Relaxed structures from a DFT study of Cu at the Σ3 (112)[1-10] symmetric tilt grain boundary in fcc Al

They can include metastable forms and reference structures, such as a clean host or a free molecule. Learned potentials proposed many of the starting structures, and made any amorphous part.

A periodic cell (127 Al and 1 Cu atoms), relaxed in r2SCAN with the first 16 atoms held:
128
Lattice="5.6493 6.9189 0 -5.6493 6.9189 0 0 0 26.7754" pbc="T T T"
Al -3.531 4.851 0.653
Al -0.706 4.851 0.653
Al 2.118 4.851 0.653
Al -0.706 11.77 0.653
Al -2.118 2.657 1.684
Al 0.706 2.657 1.684
Al -2.118 9.576 1.684
Al 0.706 9.576 1.684
Al -4.943 6.509 25.64
Al -2.118 6.509 25.64
Al 0.706 6.509 25.64
Al 3.531 6.509 25.64
Al -0.706 1.928 26.274
Al -3.531 8.847 26.274
Al -0.706 8.847 26.274
Al 2.118 8.847 26.274
Al -3.532 7.241 2.23
Al -0.709 7.239 2.227
Al 2.116 7.24 2.228
Al 4.942 7.241 2.228
Al -2.123 4.98 3.157
Al 0.702 4.98 3.157
Al 3.527 4.979 3.157
Al 0.704 11.898 3.157
Al -0.709 2.651 4.058
Al 2.115 2.651 4.057
Al -0.708 9.569 4.055
Al 2.116 9.571 4.057
Al -4.951 7.258 4.778
Al -2.126 7.256 4.777
Al 0.697 7.257 4.777
Al 3.523 7.257 4.777
Al -3.545 4.962 5.619
Al -0.72 4.961 5.619
Al 2.105 4.96 5.619
Al -0.718 11.88 5.618
Al -2.137 2.636 6.469
Al 0.688 2.636 6.469
Al -2.135 9.555 6.467
Al 0.687 9.556 6.466
Al -3.551 7.248 7.269
Al -0.727 7.249 7.272
Al 2.097 7.248 7.27
Al 4.922 7.247 7.272
Al -2.148 4.941 8.072
Al 0.681 4.939 8.072
Al 3.505 4.938 8.072
Al 0.678 11.857 8.072
Al -0.735 2.631 8.904
Al 2.09 2.631 8.902
Al -0.734 9.55 8.903
Al 2.09 9.55 8.902
Al -4.976 7.238 9.752
Al -2.151 7.241 9.759
Al 0.674 7.24 9.759
Al 3.497 7.237 9.751
Al -3.576 4.939 10.508
Al -0.743 4.94 10.5
Al 2.09 4.938 10.509
Al -0.744 11.854 10.517
Al 0.671 2.625 11.33
Al -2.159 9.548 11.326
Al 0.674 9.547 11.326
Al 3.497 9.543 11.328
Al -3.573 7.257 12.3
Al -0.748 7.277 12.317
Al 2.079 7.256 12.301
Al 4.902 7.257 12.269
Al -2.17 4.923 12.901
Al 0.671 4.924 12.901
Al 3.519 4.9 12.951
Al 0.627 11.818 12.953
Al 0.669 2.026 14.049
Al 3.485 8.945 14.049
Al -2.14 9.042 14.039
Al 0.648 9.039 14.041
Al -0.749 4.23 15.086
Al 2.071 4.224 15.091
Al 2.079 11.142 15.091
Cu -0.749 11.159 15.077
Al -2.165 6.591 15.519
Al 0.664 6.592 15.529
Al -5.014 6.509 15.566
Al 3.514 6.51 15.568
Al -0.746 1.874 16.512
Al -3.58 8.803 16.52
Al 2.086 8.804 16.522
Al -0.745 8.877 16.478
Al -2.162 4.218 17.431
Al 0.67 4.219 17.431
Al -2.132 11.147 17.386
Al 0.638 11.143 17.387
Al -3.574 6.524 18.113
Al -0.746 6.543 18.094
Al 2.086 6.525 18.114
Al 4.907 6.54 18.142
Al 0.68 1.908 18.977
Al -2.144 8.831 18.955
Al 0.673 8.831 18.959
Al 3.5 8.829 18.979
Al -0.732 4.235 19.831
Al 2.099 4.23 19.824
Al -0.733 11.15 19.817
Al 2.085 11.148 19.825
Al -4.959 6.535 20.621
Al -2.138 6.539 20.614
Al 0.685 6.54 20.613
Al 3.509 6.536 20.622
Al -0.724 1.922 21.425
Al -3.545 8.841 21.422
Al -0.725 8.842 21.417
Al 2.096 8.842 21.422
Al -2.131 4.231 22.262
Al 0.701 4.231 22.262
Al -2.125 11.148 22.265
Al 0.696 11.149 22.265
Al -3.537 6.537 23.101
Al -0.714 6.538 23.1
Al 2.11 6.538 23.103
Al 4.938 6.538 23.103
Al 0.703 1.917 23.858
Al -2.123 8.835 23.859
Al 0.698 8.836 23.859
Al 3.525 8.837 23.858
Al -0.705 4.226 24.693
Al 2.121 4.226 24.696
Al -0.707 11.145 24.699
Al 2.119 11.144 24.695

A periodic cell (128 Al and 1 Cu atoms), relaxed in r2SCAN with the first 16 atoms held:
129
Lattice="5.6493 6.9189 0 -5.6493 6.9189 0 0 0 26.7754" pbc="T T T"
Al -3.531 4.851 0.653
Al -0.706 4.851 0.653
Al 2.118 4.851 0.653
Al -0.706 11.77 0.653
Al -2.118 2.657 1.684
Al 0.706 2.657 1.684
Al -2.118 9.576 1.684
Al 0.706 9.576 1.684
Al -4.943 6.509 25.64
Al -2.118 6.509 25.64
Al 0.706 6.509 25.64
Al 3.531 6.509 25.64
Al -0.706 1.928 26.274
Al -3.531 8.847 26.274
Al -0.706 8.847 26.274
Al 2.118 8.847 26.274
Al -3.536 7.247 2.173
Al -0.71 7.247 2.172
Al 2.115 7.248 2.169
Al 4.941 7.247 2.174
Al -2.124 5.004 3.123
Al 0.702 5.005 3.122
Al 3.528 5.004 3.122
Al 0.702 11.921 3.123
Al -0.711 2.687 4.026
Al 2.115 2.687 4.026
Al -0.71 9.606 4.027
Al 2.114 9.606 4.029
Al -4.95 7.298 4.705
Al -2.13 7.298 4.706
Al 0.695 7.3 4.705
Al 3.523 7.3 4.705
Al -3.543 5.009 5.563
Al -0.722 5.009 5.561
Al 2.107 5.014 5.562
Al -0.715 11.929 5.561
Al -2.137 2.696 6.419
Al 0.689 2.698 6.414
Al -2.133 9.616 6.415
Al 0.692 9.613 6.421
Al -3.55 7.31 7.179
Al -0.734 7.313 7.169
Al 2.099 7.315 7.174
Al 4.934 7.313 7.167
Al -2.148 5.007 8.004
Al 0.678 5.009 7.995
Al 3.512 5.009 7.996
Al 0.689 11.925 8.004
Al -0.731 2.714 8.841
Al 2.093 2.704 8.828
Al -0.73 9.633 8.84
Al 2.096 9.632 8.859
Al -4.962 7.317 9.635
Al -2.156 7.319 9.637
Al 0.647 7.325 9.585
Al 3.535 7.327 9.584
Al -0.742 5.033 10.423
Al 2.085 5.01 10.396
Al -0.736 11.952 10.424
Al -3.562 5.025 10.454
Al 0.687 2.708 11.247
Al -2.127 2.766 11.315
Al -2.158 9.628 11.25
Al 0.658 9.685 11.314
Al 2.086 7.43 11.854
Al -3.565 7.368 12.145
Al -0.759 7.359 12.099
Al 4.928 7.362 12.098
Al 0.606 4.931 12.82
Al 3.549 4.939 12.821
Al -2.163 5.09 12.9
Al 0.67 12.011 12.901
Al 0.664 1.981 14.027
Cu 2.07 6.555 14.026
Al -2.153 8.9 14.029
Al 0.664 8.748 14.065
Al 3.493 8.743 14.065
Al -0.778 4.146 15.044
Al 2.076 11.003 15.008
Al -0.72 11.065 15.043
Al 2.075 4.204 15.059
Al -4.963 6.484 15.652
Al -2.186 6.484 15.652
Al 0.559 6.467 15.889
Al 3.591 6.467 15.886
Al -3.572 8.769 16.537
Al -0.733 1.859 16.573
Al -0.761 8.777 16.572
Al 2.077 8.765 16.61
Al -2.167 4.18 17.437
Al 0.675 11.098 17.437
Al 0.666 4.164 17.453
Al -2.157 11.083 17.451
Al -3.566 6.497 18.182
Al 2.086 6.496 18.248
Al -0.777 6.493 18.258
Al 4.946 6.494 18.253
Al 0.687 1.878 19.019
Al -2.156 8.793 19.022
Al 0.671 8.802 19.036
Al 3.511 8.804 19.035
Al -0.734 4.194 19.866
Al 2.094 4.199 19.864
Al -0.728 11.112 19.865
Al 2.093 11.122 19.864
Al -4.953 6.508 20.68
Al -2.147 6.51 20.683
Al 0.685 6.508 20.683
Al 3.516 6.506 20.682
Al -0.72 1.899 21.465
Al -3.549 8.822 21.465
Al -0.728 8.818 21.465
Al 2.101 8.822 21.467
Al -2.128 4.211 22.298
Al 0.699 4.212 22.297
Al -2.126 11.13 22.296
Al 0.698 11.13 22.3
Al -3.536 6.523 23.141
Al -0.714 6.523 23.136
Al 2.112 6.522 23.137
Al 4.939 6.522 23.135
Al 0.703 1.906 23.882
Al -2.124 8.825 23.881
Al 0.701 8.824 23.88
Al 3.527 8.825 23.881
Al -0.704 4.218 24.712
Al 2.121 4.22 24.714
Al -0.706 11.137 24.713
Al 2.121 11.138 24.715

A periodic cell (127 Al and 1 Cu atoms), relaxed in r2SCAN with the first 16 atoms held:
128
Lattice="5.6493 6.9189 0 -5.6493 6.9189 0 0 0 26.7754" pbc="T T T"
Al -3.531 4.851 0.653
Al -0.706 4.851 0.653
Al 2.118 4.851 0.653
Al -0.706 11.77 0.653
Al -2.118 2.657 1.684
Al 0.706 2.657 1.684
Al -2.118 9.576 1.684
Al 0.706 9.576 1.684
Al -4.943 6.509 25.64
Al -2.118 6.509 25.64
Al 0.706 6.509 25.64
Al 3.531 6.509 25.64
Al -0.706 1.928 26.274
Al -3.531 8.847 26.274
Al -0.706 8.847 26.274
Al 2.118 8.847 26.274
Al -3.533 7.263 2.191
Al -0.709 7.263 2.183
Al 2.115 7.263 2.186
Al 4.94 7.263 2.193
Al -2.122 5.039 3.141
Al 0.698 5.04 3.139
Al 3.524 5.041 3.141
Al 0.703 11.958 3.141
Al -0.712 2.756 4.057
Al 2.111 2.756 4.055
Al -0.711 9.676 4.054
Al 2.116 9.676 4.056
Al -4.95 7.375 4.729
Al -2.127 7.376 4.728
Al 0.694 7.376 4.726
Al 3.519 7.376 4.729
Al -3.538 5.112 5.603
Al -0.72 5.114 5.608
Al 2.101 5.112 5.604
Al -0.719 12.03 5.6
Al -2.132 2.826 6.475
Al 0.691 2.825 6.477
Al -2.137 9.742 6.465
Al 0.695 9.743 6.465
Al 2.094 7.449 7.2
Al -3.542 7.45 7.199
Al -0.725 7.454 7.208
Al 4.925 7.453 7.191
Al -2.132 5.165 8.077
Al 0.68 5.164 8.074
Al 3.507 5.162 8.052
Al 0.69 12.083 8.053
Al 2.098 2.884 8.936
Al -0.73 9.817 8.901
Al 2.093 9.805 8.935
Al -0.731 2.897 8.956
Al -4.97 7.509 9.611
Al 3.501 7.507 9.609
Al -2.123 7.521 9.653
Al 0.655 7.519 9.652
Al -3.562 5.211 10.512
Al 2.091 5.208 10.513
Al -0.735 12.114 10.513
Al -0.733 5.275 10.56
Al -2.125 9.856 11.437
Al 0.651 9.856 11.431
Al -2.148 3.025 11.485
Al 0.675 3.023 11.484
Al -3.578 7.591 11.968
Cu -0.74 7.615 11.971
Al 2.099 7.59 11.966
Al 4.909 7.587 11.979
Al 3.491 5.388 12.969
Al -2.129 5.524 13.001
Al 0.651 5.525 13
Al 0.675 12.307 12.969
Al 0.673 1.621 14.104
Al -2.13 8.477 14.055
Al 0.634 8.475 14.054
Al 3.482 8.54 14.103
Al -0.749 3.949 14.822
Al 2.074 3.924 14.823
Al -0.75 10.828 14.835
Al 2.074 10.841 14.823
Al -4.996 6.251 15.697
Al -2.174 6.253 15.725
Al 0.664 6.253 15.726
Al 3.487 6.252 15.698
Al -0.749 1.67 16.535
Al -3.569 8.585 16.528
Al -0.75 8.577 16.52
Al 2.069 8.584 16.529
Al -2.16 3.984 17.325
Al 0.665 3.985 17.325
Al -2.161 10.901 17.321
Al 0.664 10.899 17.32
Al 4.904 6.317 18.149
Al -3.574 6.316 18.156
Al -0.745 6.318 18.161
Al 2.083 6.319 18.156
Al 0.677 1.724 18.974
Al -2.148 8.642 18.973
Al 0.677 8.643 18.973
Al 3.5 8.643 18.974
Al -0.734 4.057 19.785
Al 2.092 4.058 19.786
Al -0.732 10.973 19.783
Al 2.09 10.974 19.787
Al -4.962 6.382 20.623
Al -2.139 6.383 20.626
Al 0.687 6.386 20.624
Al 3.513 6.384 20.624
Al -0.725 1.794 21.425
Al -3.548 8.712 21.424
Al -0.724 8.714 21.423
Al 2.1 8.713 21.424
Al -2.125 4.123 22.253
Al 0.7 4.123 22.253
Al -2.123 11.043 22.253
Al 0.7 11.042 22.252
Al -3.536 6.455 23.1
Al -0.712 6.454 23.1
Al 2.115 6.456 23.099
Al 4.939 6.455 23.1
Al 0.704 1.851 23.859
Al -2.122 8.769 23.858
Al 0.703 8.768 23.858
Al 3.529 8.77 23.86
Al -0.702 4.191 24.694
Al 2.123 4.192 24.692
Al -0.702 11.11 24.693
Al 2.122 11.11 24.692

A periodic cell (128 Al and 1 Cu atoms), relaxed in r2SCAN with the first 16 atoms held:
129
Lattice="5.6493 6.9189 0 -5.6493 6.9189 0 0 0 26.7754" pbc="T T T"
Al -3.531 4.851 0.653
Al -0.706 4.851 0.653
Al 2.118 4.851 0.653
Al -0.706 11.77 0.653
Al -2.118 2.657 1.684
Al 0.706 2.657 1.684
Al -2.118 9.576 1.684
Al 0.706 9.576 1.684
Al -4.943 6.509 25.64
Al -2.118 6.509 25.64
Al 0.706 6.509 25.64
Al 3.531 6.509 25.64
Al -0.706 1.928 26.274
Al -3.531 8.847 26.274
Al -0.706 8.847 26.274
Al 2.118 8.847 26.274
Al -3.532 7.259 2.159
Al -0.708 7.256 2.165
Al 2.116 7.256 2.161
Al 4.94 7.257 2.163
Al -2.122 5.03 3.119
Al 0.702 5.028 3.12
Al 3.529 5.029 3.12
Al 0.704 11.95 3.117
Al -0.71 2.734 4.025
Al 2.116 2.732 4.025
Al -0.707 9.652 4.025
Al 2.116 9.652 4.02
Al 0.699 7.348 4.694
Al 3.524 7.349 4.694
Al -4.95 7.351 4.698
Al -2.124 7.35 4.699
Al -3.541 5.078 5.561
Al -0.718 5.075 5.562
Al 2.109 5.076 5.559
Al -0.713 11.993 5.561
Al -2.139 2.772 6.407
Al 0.693 2.773 6.409
Al -2.128 9.691 6.41
Al 0.703 9.691 6.408
Al -3.545 7.399 7.173
Al -0.719 7.394 7.167
Al 2.104 7.396 7.167
Al 4.926 7.393 7.166
Al -2.143 5.1 8.008
Al 0.686 5.104 7.999
Al 3.518 5.106 7.999
Al 0.697 12.022 8.009
Al -0.758 2.81 8.796
Al 2.1 2.817 8.813
Al -0.692 9.729 8.801
Al 2.1 9.735 8.859
Al -4.962 7.423 9.609
Al -2.142 7.425 9.61
Al 0.692 7.431 9.615
Al 3.497 7.433 9.613
Al -0.744 5.138 10.447
Al 2.092 5.116 10.437
Al -0.72 12.056 10.447
Al -3.555 5.131 10.478
Al 0.572 2.832 11.158
Al -2.035 9.749 11.163
Al -2.166 2.854 11.337
Al 0.7 9.772 11.336
Al -3.56 7.526 12.048
Al -0.707 7.458 12.044
Al 4.886 7.462 12.043
Al 2.086 7.418 12.077
Al -2.156 5.245 12.95
Al 0.649 5.188 12.933
Al 3.517 5.192 12.932
Al 0.677 12.167 12.95
Cu 2.088 3.091 12.992
Al 0.681 8.738 14.078
Al 3.48 8.739 14.077
Al 0.57 1.617 14.206
Al -2.054 8.526 14.204
Al -0.766 4.049 15.008
Al -0.731 10.967 15.005
Al 2.076 10.974 14.986
Al 2.074 4.104 15.149
Al 0.65 6.394 15.69
Al 3.499 6.396 15.688
Al -4.977 6.335 15.779
Al -2.17 6.333 15.781
Al -0.758 1.762 16.61
Al -3.571 8.66 16.631
Al -0.733 8.679 16.61
Al 2.078 8.669 16.564
Al -2.166 4.062 17.435
Al 0.673 10.984 17.435
Al 0.646 4.078 17.452
Al -2.138 10.998 17.451
Al -3.566 6.391 18.224
Al -0.737 6.399 18.207
Al 2.085 6.399 18.185
Al 4.904 6.398 18.206
Al 0.673 1.793 19.035
Al -2.141 8.714 19.036
Al 0.687 8.705 19.032
Al 3.495 8.707 19.031
Al -0.736 4.121 19.863
Al 2.094 4.122 19.856
Al -0.727 11.039 19.864
Al 2.093 11.036 19.862
Al -4.963 6.442 20.672
Al -2.134 6.441 20.67
Al 0.691 6.437 20.668
Al 3.51 6.437 20.669
Al -0.726 1.84 21.467
Al -3.548 8.763 21.464
Al -0.721 8.76 21.468
Al 2.101 8.757 21.467
Al -2.126 4.163 22.297
Al 0.7 4.162 22.294
Al -2.124 11.083 22.295
Al 0.701 11.083 22.297
Al -3.536 6.485 23.131
Al -0.711 6.485 23.131
Al 2.114 6.484 23.128
Al 4.939 6.484 23.131
Al 0.703 1.875 23.882
Al -2.122 8.794 23.882
Al 0.703 8.794 23.88
Al 3.527 8.794 23.881
Al -0.702 4.203 24.715
Al 2.122 4.203 24.713
Al -0.705 11.121 24.713
Al 2.122 11.121 24.715

A periodic cell (127 Al and 1 Cu atoms), relaxed in r2SCAN with the first 16 atoms held:
128
Lattice="5.6493 6.9189 0 -5.6493 6.9189 0 0 0 26.7754" pbc="T T T"
Al -3.531 4.851 0.653
Al -0.706 4.851 0.653
Al 2.118 4.851 0.653
Al -0.706 11.77 0.653
Al -2.118 2.657 1.684
Al 0.706 2.657 1.684
Al -2.118 9.576 1.684
Al 0.706 9.576 1.684
Al -4.943 6.509 25.64
Al -2.118 6.509 25.64
Al 0.706 6.509 25.64
Al 3.531 6.509 25.64
Al -0.706 1.928 26.274
Al -3.531 8.847 26.274
Al -0.706 8.847 26.274
Al 2.118 8.847 26.274
Al -3.532 7.239 2.222
Al -0.709 7.237 2.223
Al 2.117 7.237 2.224
Al 4.941 7.239 2.226
Al -2.124 4.979 3.155
Al 0.703 4.977 3.156
Al 3.528 4.977 3.155
Al 0.7 11.896 3.154
Al -0.709 2.647 4.053
Al 2.117 2.647 4.051
Al -0.71 9.568 4.055
Al 2.114 9.566 4.054
Al -4.951 7.253 4.772
Al -2.127 7.257 4.771
Al 0.7 7.257 4.774
Al 3.522 7.253 4.772
Al -3.55 4.956 5.614
Al -0.722 4.962 5.611
Al 2.109 4.958 5.614
Al -0.722 11.876 5.62
Al -2.137 2.634 6.455
Al 0.687 2.635 6.455
Al -2.138 9.555 6.464
Al 0.687 9.555 6.463
Al -3.564 7.238 7.263
Al -0.733 7.249 7.258
Al 2.105 7.238 7.263
Al 4.92 7.247 7.252
Al -2.155 4.933 8.055
Al 0.682 4.936 8.054
Al 3.522 4.931 8.086
Al 0.656 11.848 8.085
Al -0.736 2.614 8.891
Al 2.075 2.612 8.879
Al 2.099 9.53 8.882
Al -0.737 9.568 8.894
Al -2.161 7.243 9.736
Al 0.675 7.242 9.735
Al -5.009 7.188 9.765
Al 3.526 7.187 9.766
Cu -0.737 11.792 10.432
Al -3.59 4.926 10.47
Al -0.742 4.938 10.474
Al 2.105 4.93 10.47
Al 0.677 2.626 11.308
Al 3.494 9.544 11.307
Al -2.138 9.577 11.293
Al 0.657 9.576 11.292
Al -3.569 7.282 12.273
Al -0.745 7.283 12.252
Al 2.08 7.281 12.272
Al 4.904 7.277 12.276
Al 3.518 4.948 12.821
Al 0.636 11.866 12.821
Al -2.167 4.934 12.863
Al 0.672 4.933 12.863
Al 0.668 2.067 14.04
Al -2.157 8.982 14.024
Al 0.66 8.98 14.025
Al 3.487 8.986 14.041
Al -0.748 11.187 15.048
Al -0.748 4.264 15.068
Al 2.09 4.266 15.055
Al 2.062 11.184 15.055
Al -4.985 6.595 15.6
Al -2.163 6.59 15.587
Al 0.668 6.59 15.591
Al 3.494 6.596 15.6
Al -0.744 1.932 16.528
Al -3.566 8.849 16.523
Al -0.745 8.847 16.515
Al 2.076 8.85 16.524
Al -2.16 4.244 17.426
Al 0.673 4.244 17.426
Al -2.153 11.161 17.425
Al 0.665 11.16 17.425
Al -3.566 6.554 18.134
Al -0.741 6.554 18.131
Al 2.086 6.555 18.134
Al 4.909 6.556 18.137
Al 0.68 1.927 18.981
Al -2.146 8.843 18.978
Al 0.676 8.843 18.979
Al 3.503 8.846 18.98
Al -0.731 4.246 19.834
Al 2.095 4.244 19.835
Al -0.732 11.163 19.836
Al 2.092 11.165 19.835
Al -4.962 6.55 20.628
Al -2.137 6.549 20.628
Al 0.687 6.549 20.628
Al 3.512 6.549 20.628
Al -0.723 1.935 21.431
Al -3.548 8.853 21.43
Al -0.725 8.852 21.433
Al 2.1 8.853 21.43
Al -2.127 4.241 22.273
Al 0.698 4.24 22.272
Al -2.129 11.159 22.273
Al 0.696 11.159 22.273
Al -3.537 6.546 23.108
Al -0.713 6.546 23.109
Al 2.111 6.545 23.109
Al 4.935 6.546 23.109
Al 0.7 1.922 23.863
Al -2.124 8.84 23.863
Al 0.699 8.841 23.863
Al 3.526 8.842 23.863
Al -0.705 4.228 24.699
Al 2.118 4.228 24.699
Al -0.706 11.147 24.699
Al 2.119 11.148 24.699

A periodic cell (127 Al and 1 Cu atoms), relaxed in r2SCAN with the first 16 atoms held:
128
Lattice="5.6493 6.9189 0 -5.6493 6.9189 0 0 0 26.7754" pbc="T T T"
Al -3.531 4.851 0.653
Al -0.706 4.851 0.653
Al 2.118 4.851 0.653
Al -0.706 11.77 0.653
Al -2.118 2.657 1.684
Al 0.706 2.657 1.684
Al -2.118 9.576 1.684
Al 0.706 9.576 1.684
Al -4.943 6.509 25.64
Al -2.118 6.509 25.64
Al 0.706 6.509 25.64
Al 3.531 6.509 25.64
Al -0.706 1.928 26.274
Al -3.531 8.847 26.274
Al -0.706 8.847 26.274
Al 2.118 8.847 26.274
Al -3.533 7.237 2.225
Al -0.71 7.237 2.228
Al 2.116 7.238 2.23
Al 4.942 7.238 2.229
Al -2.123 4.974 3.158
Al 0.702 4.973 3.159
Al 3.527 4.974 3.156
Al 0.702 11.894 3.156
Al -0.709 2.642 4.057
Al 2.117 2.64 4.056
Al -0.711 9.559 4.056
Al 2.115 9.56 4.058
Al -4.95 7.245 4.778
Al -2.128 7.245 4.78
Al 0.696 7.245 4.778
Al 3.523 7.246 4.779
Al -3.547 4.949 5.62
Al -0.719 4.947 5.62
Al 2.106 4.946 5.619
Al -0.723 11.865 5.617
Al -2.138 2.621 6.465
Al 0.69 2.62 6.467
Al -2.137 9.542 6.471
Al 0.685 9.538 6.47
Al -3.554 7.234 7.273
Al -0.727 7.233 7.274
Al 2.095 7.229 7.266
Al 4.92 7.229 7.266
Al -2.148 4.925 8.063
Al 0.684 4.916 8.068
Al 3.501 4.919 8.077
Al 0.672 11.835 8.067
Al -0.736 2.608 8.893
Al 2.091 2.611 8.914
Al -0.74 9.53 8.913
Al 2.09 9.525 8.894
Al 3.494 7.218 9.748
Al -4.994 7.201 9.756
Al -2.157 7.225 9.765
Al 0.684 7.2 9.758
Al -3.575 4.905 10.486
Al -0.742 4.908 10.486
Al 2.106 4.911 10.527
Al -0.771 11.828 10.525
Al 0.653 2.574 11.312
Al 0.685 9.49 11.314
Al 3.494 9.496 11.328
Al -2.156 9.56 11.369
Al -3.585 7.24 12.29
Al -0.742 7.24 12.29
Al 2.105 7.173 12.353
Al 4.867 7.176 12.35
Cu 3.49 4.88 12.805
Al -2.166 4.902 12.873
Al 0.677 4.861 12.852
Al 0.643 11.78 12.853
Al 0.659 2.049 14.03
Al -2.162 8.947 14.045
Al 0.664 8.968 14.035
Al 3.485 8.991 14.04
Al 2.124 4.282 14.993
Al -0.799 11.199 14.995
Al -0.736 4.261 15.066
Al 2.057 11.18 15.066
Al -4.997 6.59 15.58
Al -2.162 6.58 15.588
Al 0.673 6.59 15.578
Al 3.487 6.613 15.564
Al -0.744 1.938 16.526
Al -3.572 8.863 16.507
Al -0.747 8.864 16.508
Al 2.074 8.859 16.526
Al -2.157 4.251 17.427
Al 0.683 4.252 17.409
Al -2.158 11.177 17.401
Al 0.65 11.171 17.41
Al -3.571 6.563 18.123
Al -0.738 6.563 18.123
Al 2.086 6.566 18.127
Al 4.905 6.566 18.127
Al 0.68 1.935 18.973
Al -2.148 8.853 18.965
Al 0.673 8.855 18.975
Al 3.502 8.854 18.978
Al -0.728 4.253 19.825
Al 2.096 4.25 19.826
Al -0.735 11.171 19.826
Al 2.088 11.172 19.826
Al -4.965 6.554 20.62
Al -2.139 6.556 20.619
Al 0.688 6.556 20.622
Al 3.513 6.555 20.624
Al -0.722 1.939 21.426
Al -3.549 8.857 21.425
Al -0.728 8.859 21.426
Al 2.1 8.859 21.426
Al -2.128 4.245 22.266
Al 0.698 4.244 22.267
Al -2.129 11.164 22.269
Al 0.697 11.165 22.267
Al -3.539 6.549 23.105
Al -0.714 6.549 23.106
Al 2.11 6.55 23.106
Al 4.935 6.55 23.104
Al 0.701 1.926 23.859
Al -2.126 8.844 23.861
Al 0.7 8.846 23.859
Al 3.526 8.846 23.86
Al -0.705 4.231 24.696
Al 2.117 4.231 24.695
Al -0.706 11.15 24.695
Al 2.119 11.149 24.695

A periodic cell (127 Al and 1 Cu atoms), relaxed in r2SCAN with the first 16 atoms held:
128
Lattice="5.6493 6.9189 0 -5.6493 6.9189 0 0 0 26.7754" pbc="T T T"
Al -3.531 4.851 0.653
Al -0.706 4.851 0.653
Al 2.118 4.851 0.653
Al -0.706 11.77 0.653
Al -2.118 2.657 1.684
Al 0.706 2.657 1.684
Al -2.118 9.576 1.684
Al 0.706 9.576 1.684
Al -4.943 6.509 25.64
Al -2.118 6.509 25.64
Al 0.706 6.509 25.64
Al 3.531 6.509 25.64
Al -0.706 1.928 26.274
Al -3.531 8.847 26.274
Al -0.706 8.847 26.274
Al 2.118 8.847 26.274
Al -3.532 7.244 2.211
Al -0.709 7.243 2.211
Al 2.117 7.244 2.211
Al 4.941 7.244 2.214
Al -2.123 4.988 3.145
Al 0.702 4.99 3.145
Al 3.527 4.99 3.145
Al 0.702 11.91 3.146
Al -0.709 2.667 4.047
Al 2.116 2.667 4.046
Al -0.709 9.587 4.046
Al 2.117 9.587 4.047
Al -4.951 7.276 4.754
Al -2.127 7.277 4.754
Al 0.697 7.276 4.755
Al 3.523 7.276 4.755
Al -3.542 4.985 5.599
Al -0.719 4.984 5.598
Al 2.105 4.984 5.598
Al -0.717 11.904 5.599
Al -2.136 9.584 6.449
Al 0.69 9.583 6.45
Al -2.134 2.664 6.452
Al 0.688 2.662 6.45
Al -3.55 7.279 7.239
Al -0.727 7.279 7.238
Al 2.098 7.279 7.241
Al 4.924 7.279 7.241
Al -2.143 4.972 8.049
Al 0.678 4.971 8.044
Al 3.505 4.974 8.044
Al 0.684 11.89 8.045
Al -0.737 2.669 8.887
Al 2.092 2.665 8.878
Al -0.733 9.585 8.877
Al 2.095 9.588 8.886
Al -4.971 7.279 9.707
Al -2.15 7.278 9.713
Al 0.67 7.279 9.705
Al 3.499 7.286 9.711
Al -3.565 4.977 10.48
Al -0.742 4.977 10.479
Al 2.079 4.975 10.466
Al -0.737 11.894 10.464
Al -2.152 2.676 11.348
Al 0.672 2.676 11.306
Al -2.153 9.589 11.302
Al 0.675 9.595 11.304
Al -3.572 7.308 12.23
Al -0.745 7.309 12.23
Al 2.07 7.299 12.197
Al 4.91 7.297 12.2
Al -2.161 4.999 12.898
Al 0.667 4.966 12.898
Al 3.488 4.963 12.86
Al 0.66 11.886 12.899
Al 0.667 2.039 14.026
Al -2.157 8.974 14.034
Al 0.665 8.96 14.025
Al 3.489 8.713 14.124
Al -0.759 4.177 15.057
Al 2.113 4.296 15.083
Al 2.086 11.097 15.059
Al -0.786 11.218 15.083
Al -2.16 6.546 15.579
Al -5.02 6.555 15.579
Al 0.702 6.557 15.578
Cu 3.483 6.511 15.973
Al -0.764 1.836 16.535
Al -3.575 8.825 16.505
Al -0.743 8.824 16.505
Al 2.095 8.754 16.536
Al -2.16 4.187 17.422
Al 0.653 4.189 17.427
Al -2.159 11.13 17.45
Al 0.675 11.111 17.427
Al -3.574 6.517 18.118
Al -0.744 6.517 18.117
Al 2.068 6.505 18.164
Al 4.912 6.505 18.162
Al 0.671 1.887 18.983
Al -2.151 8.803 18.977
Al 0.677 8.805 18.986
Al 3.5 8.814 19.006
Al -0.736 4.217 19.838
Al 2.088 4.212 19.84
Al -0.731 11.13 19.842
Al 2.093 11.137 19.841
Al -4.959 6.521 20.635
Al -2.139 6.523 20.621
Al 0.68 6.521 20.639
Al 3.51 6.522 20.635
Al -0.723 1.911 21.437
Al -3.549 8.828 21.433
Al -0.728 8.83 21.431
Al 2.096 8.829 21.436
Al -2.128 4.223 22.275
Al 0.698 4.219 22.277
Al -2.128 11.139 22.271
Al 0.697 11.138 22.274
Al -3.537 6.53 23.109
Al -0.715 6.529 23.109
Al 2.112 6.53 23.112
Al 4.936 6.529 23.11
Al 0.702 1.91 23.865
Al -2.124 8.829 23.864
Al 0.699 8.828 23.865
Al 3.526 8.83 23.865
Al -0.702 4.222 24.703
Al 2.121 4.223 24.703
Al -0.707 11.14 24.701
Al 2.119 11.142 24.702
